Relaxed crystal structures

Ca3ReO6 (P21/c), relaxed in r2SCAN:
{"group": "P2_1/n", "cell": {"a": 5.497, "b": 5.808, "c": 8.001, "beta": 89.6}, "sites": [["Re", "2a", 0, 0, 0], ["Ca", "2d", 0, 0, 0.5], ["Ca", "4e", 0.5134, 0.9402, 0.2464], ["O", "4e", 0.1131, 0.0544, 0.2263], ["O", "4e", 0.7177, 0.1702, 0.0465], ["O", "4e", 0.1683, 0.2793, 0.929]]}

BaReO4 (I41/a), relaxed in r2SCAN:
{"group": "I4_1/a", "origin": 2, "cell": {"a": 5.699, "c": 12.555}, "sites": [["Re", "4a", 0, 0.25, 0.125], ["Ba", "4b", 0, 0.25, 0.625], ["O", "16f", 0.1198, 0.0032, 0.193]]}

AgRe2O8 (P-1), relaxed in r2SCAN:
{"group": "P-1", "cell": {"a": 5.423, "b": 5.487, "c": 7.265, "alpha": 88.95, "beta": 86.34, "gamma": 115.94}, "sites": [["Ag", "1a", 0, 0, 0], ["Re", "2i", 0.3315, 0.6768, 0.2598], ["O", "2i", 0.3113, 0.6794, 0.4943], ["O", "2i", 0.3122, 0.3699, 0.1952], ["O", "2i", 0.6436, 0.9407, 0.1703], ["O", "2i", 0.0548, 0.7177, 0.176]]}

AgRe2O8 (P-4m2), relaxed in r2SCAN:
{"group": "P-4m2", "cell": {"a": 7.066, "c": 4.466}, "sites": [["Ag", "1a", 0, 0, 0], ["Re", "2g", 0, 0.5, 0.1641], ["O", "4j", 0.2943, 0, 0.0605], ["O", "4k", 0.1934, 0.5, 0.3895]]}

RuRe3O12 (P321), relaxed in r2SCAN:
{"group": "P321", "cell": {"a": 9.235, "c": 4.872}, "sites": [["Ru", "1a", 0, 0, 0], ["Re", "3f", 0.2595, 0, 0.5], ["O", "6g", 0.0985, 0.8973, 0.2487], ["O", "6g", 0.4386, 0.1459, 0.3499]]}

FeRe2O8 (P-3m1), relaxed in r2SCAN:
{"group": "P-3m1", "cell": {"a": 5.695, "c": 6.286}, "sites": [["Fe", "1a", 0, 0, 0], ["Re", "2d", "1/3", "2/3", 0.2794], ["O", "2d", "1/3", "2/3", 0.5518], ["O", "6i", 0.1677, 0.8323, 0.184]]}
